Relaxed structures: P-3m1 BaMg2P2(0001) on P-3m1 MgAl2C2(0001)

4 cells of BaMg2P2(0001) on 7 of MgAl2C2(0001), with [1-210] along [5-4-10]; the film is strained by +2.4% and +2.4% in the plane and −1.2% along its normal. The learned potential PET-MAD placed the film on the substrate, for up to three pairs of terminations. DFT then relaxed up to 6 Å on each side of the interface, with the rest of the substrate held and the rest of the film rigid, and the same atoms of each slab alone.

The interface (56 Al, 12 Ba, 56 C, 52 Mg and 24 P atoms), relaxed in r2SCAN+rVV10:
200
Lattice="-1.6831 8.7457 0 -6.7324 -5.8304 0 0 0 57.6" pbc="T T F"
Al -6.733 -1.94 6.883
Al -3.367 -1.94 6.883
Al -5.05 0.975 6.883
Al -1.684 0.975 6.883
Al -6.733 3.891 6.883
Al -3.367 3.891 6.883
Al -1.684 6.806 6.883
C -6.733 -3.885 7.314
C -5.05 -0.969 7.314
C -1.683 -0.969 7.314
C -6.733 1.946 7.314
C -3.367 1.946 7.314
C -5.05 4.861 7.314
C -1.683 4.861 7.314
Mg -6.732 -5.827 8.9
Mg -5.048 -2.911 8.9
Mg -6.732 0.004 8.9
Mg -3.365 0.004 8.9
Mg -5.048 2.919 8.9
Mg -1.682 2.919 8.9
Mg -3.365 5.834 8.9
C -6.732 -1.942 10.456
C -3.366 -1.942 10.456
C -5.049 0.973 10.456
C -1.682 0.973 10.456
C -6.732 3.888 10.456
C -3.365 3.888 10.456
C -1.682 6.803 10.456
Al -6.733 -3.886 10.917
Al -5.05 -0.971 10.917
Al -1.684 -0.971 10.917
Al -6.733 1.945 10.917
Al -3.367 1.945 10.917
Al -5.05 4.86 10.917
Al -1.684 4.86 10.917
Al -6.732 -1.943 12.649
Al -3.366 -1.944 12.649
Al -5.049 0.972 12.649
Al -1.683 0.972 12.649
Al -6.732 3.887 12.649
Al -3.366 3.887 12.649
Al -1.683 6.802 12.649
C -6.732 -3.887 13.113
C -5.049 -0.972 13.113
C -1.683 -0.972 13.113
C -6.732 1.944 13.113
C -3.366 1.944 13.113
C -5.049 4.859 13.113
C -1.683 4.859 13.113
Mg -5.049 -2.915 14.667
Mg -6.732 0 14.667
Mg -3.366 0 14.667
Mg 0 0 14.667
Mg -5.049 2.915 14.667
Mg -1.683 2.915 14.667
Mg -3.366 5.831 14.667
C -6.732 -1.943 16.22
C -3.366 -1.944 16.22
C -5.049 0.972 16.22
C -1.683 0.972 16.22
C -6.732 3.887 16.22
C -3.366 3.887 16.22
C -1.683 6.802 16.22
Al -6.732 -3.887 16.685
Al -5.049 -0.972 16.685
Al -1.683 -0.972 16.685
Al -6.732 1.944 16.685
Al -3.366 1.944 16.685
Al -5.049 4.859 16.685
Al -1.683 4.859 16.685
Al -6.732 -1.943 18.409
Al -3.366 -1.944 18.409
Al -5.049 0.972 18.409
Al -1.683 0.972 18.409
Al -6.732 3.887 18.409
Al -3.366 3.887 18.409
Al -1.683 6.802 18.409
C -6.732 -3.887 18.873
C -5.049 -0.972 18.873
C -1.683 -0.972 18.873
C -6.732 1.944 18.873
C -3.366 1.944 18.873
C -5.049 4.859 18.873
C -1.683 4.859 18.873
Mg -5.049 -2.915 20.427
Mg -6.732 0 20.427
Mg -3.366 0 20.427
Mg 0 0 20.427
Mg -5.049 2.915 20.427
Mg -1.683 2.915 20.427
Mg -3.366 5.831 20.427
C -6.732 -1.943 21.98
C -3.366 -1.944 21.98
C -5.049 0.972 21.98
C -1.683 0.972 21.98
C -6.732 3.887 21.98
C -3.366 3.887 21.98
C -1.683 6.802 21.98
Al -6.732 -3.887 22.445
Al -5.049 -0.972 22.445
Al -1.683 -0.972 22.445
Al -6.732 1.944 22.445
Al -3.366 1.944 22.445
Al -5.049 4.859 22.445
Al -1.683 4.859 22.445
Al -6.735 -1.929 24.184
Al -3.356 -1.94 24.154
Al -5.065 0.962 24.188
Al -1.688 0.976 24.231
Al -6.742 3.893 24.178
Al -3.37 3.879 24.161
Al -1.663 6.791 24.169
C -6.718 -3.871 24.632
C -1.666 -0.994 24.61
C -3.395 1.942 24.603
C -5.056 4.86 24.619
C -1.687 4.862 24.641
C -5.045 -0.976 24.66
C -6.733 1.951 24.709
Mg -4.999 -2.861 26.143
Mg -3.369 5.823 26.121
Mg -3.429 -0.065 26.213
Mg -5.011 2.928 26.156
Mg -1.71 2.994 26.204
Mg -1.71 8.647 26.198
Mg -6.759 -0.021 26.408
C -1.689 0.964 27.439
C -3.376 -1.953 27.633
C -3.384 3.838 27.558
C -6.901 -1.971 27.934
Al -6.81 -3.948 28.087
C -4.988 0.84 28.125
Al -3.273 1.923 28.15
C -6.674 3.946 28.081
Al -4.915 4.9 28.095
C -1.703 6.905 28.065
Al -1.794 -0.865 28.176
Al -5.091 -1.232 28.449
Al -1.899 4.902 28.424
Al -6.628 1.962 28.552
Mg -6.368 4.444 30.284
Mg -4.55 0.582 30.39
Mg -1.966 7.263 30.407
Mg -0.946 3.249 30.463
P -1.945 0.739 30.991
P -2.773 4.953 30.999
P -5.285 -1.963 31.103
P -6.386 2.15 31.266
Ba -2.811 -1.755 33.093
Ba -3.712 2.698 33.161
Ba -6.3 -4.632 33.324
Ba -7.055 -0.27 33.263
P -4.553 0.231 35.28
P -1.187 3.146 35.28
P -5.395 4.604 35.28
P -2.028 7.519 35.28
Mg -5.394 -2.198 36.031
Mg -2.028 0.717 36.031
Mg -6.236 2.175 36.031
Mg -2.869 5.09 36.031
Mg -4.552 0.23 37.881
Mg -1.186 3.145 37.881
Mg -5.394 4.603 37.881
Mg -2.027 7.518 37.881
P -5.394 -2.199 38.632
P -2.028 0.716 38.632
P -6.235 2.174 38.632
P -2.869 5.089 38.632
Ba -6.236 -4.629 40.701
Ba -2.869 -1.714 40.701
Ba -7.077 -0.256 40.701
Ba -3.711 2.659 40.701
P -4.553 0.231 42.768
P -1.187 3.146 42.768
P -5.395 4.604 42.768
P -2.028 7.519 42.768
Mg -5.394 -2.198 43.519
Mg -2.028 0.717 43.519
Mg -6.236 2.175 43.519
Mg -2.869 5.09 43.519
Mg -4.552 0.23 45.369
Mg -1.186 3.145 45.369
Mg -5.394 4.603 45.369
Mg -2.027 7.518 45.369
P -5.394 -2.199 46.12
P -2.028 0.716 46.12
P -6.235 2.174 46.12
P -2.869 5.089 46.12
Ba -6.236 -4.629 48.167
Ba -2.87 -1.714 48.167
Ba -7.077 -0.256 48.167
Ba -3.711 2.659 48.167
P -4.553 0.228 50.306
P -1.187 3.143 50.306
P -5.394 4.601 50.306
P -2.028 7.516 50.306
Mg -5.399 -2.201 50.824
Mg -2.032 0.714 50.824
Mg -6.24 2.172 50.824
Mg -2.874 5.087 50.824

The strained slab of P-3m1 BaMg2P2(0001) alone (12 Ba, 24 Mg and 24 P atoms), relaxed in r2SCAN+rVV10:
60
Lattice="-1.6831 8.7457 0 -6.7324 -5.8304 0 0 0 33.6" pbc="T T F"
Mg -4.592 0.207 6.64
Mg -1.226 3.122 6.641
Mg -5.434 4.58 6.64
Mg -2.067 7.495 6.641
P -5.434 -2.222 7.179
P -2.067 0.693 7.179
P -6.275 2.151 7.179
P -2.909 5.066 7.179
Ba -6.275 -4.655 9.314
Ba -2.909 -1.74 9.313
Ba -7.116 -0.282 9.313
Ba -3.751 2.633 9.313
P -4.592 0.204 11.379
P -1.225 3.119 11.379
P -5.433 4.577 11.379
P -2.067 7.492 11.379
Mg -5.433 -2.225 12.13
Mg -2.066 0.69 12.13
Mg -6.274 2.148 12.13
Mg -2.908 5.063 12.13
Mg -4.59 0.203 13.98
Mg -1.224 3.118 13.98
Mg -5.432 4.576 13.98
Mg -2.066 7.491 13.98
P -5.432 -2.226 14.732
P -2.066 0.689 14.732
P -6.274 2.147 14.732
P -2.908 5.062 14.732
Ba -6.274 -4.656 16.801
Ba -2.908 -1.741 16.801
Ba -7.116 -0.283 16.801
Ba -3.749 2.632 16.801
P -4.592 0.204 18.868
P -1.225 3.119 18.868
P -5.433 4.577 18.868
P -2.067 7.492 18.868
Mg -5.433 -2.225 19.619
Mg -2.066 0.69 19.619
Mg -6.274 2.148 19.619
Mg -2.908 5.063 19.619
Mg -4.59 0.203 21.469
Mg -1.224 3.118 21.469
Mg -5.432 4.576 21.469
Mg -2.066 7.491 21.469
P -5.432 -2.226 22.22
P -2.066 0.689 22.22
P -6.274 2.147 22.22
P -2.908 5.062 22.22
Ba -6.274 -4.656 24.266
Ba -2.908 -1.741 24.266
Ba -7.116 -0.283 24.266
Ba -3.75 2.632 24.266
P -4.591 0.201 26.406
P -1.225 3.116 26.406
P -5.433 4.574 26.406
P -2.067 7.489 26.406
Mg -5.437 -2.228 26.923
Mg -2.071 0.687 26.923
Mg -6.279 2.145 26.923
Mg -2.912 5.06 26.923
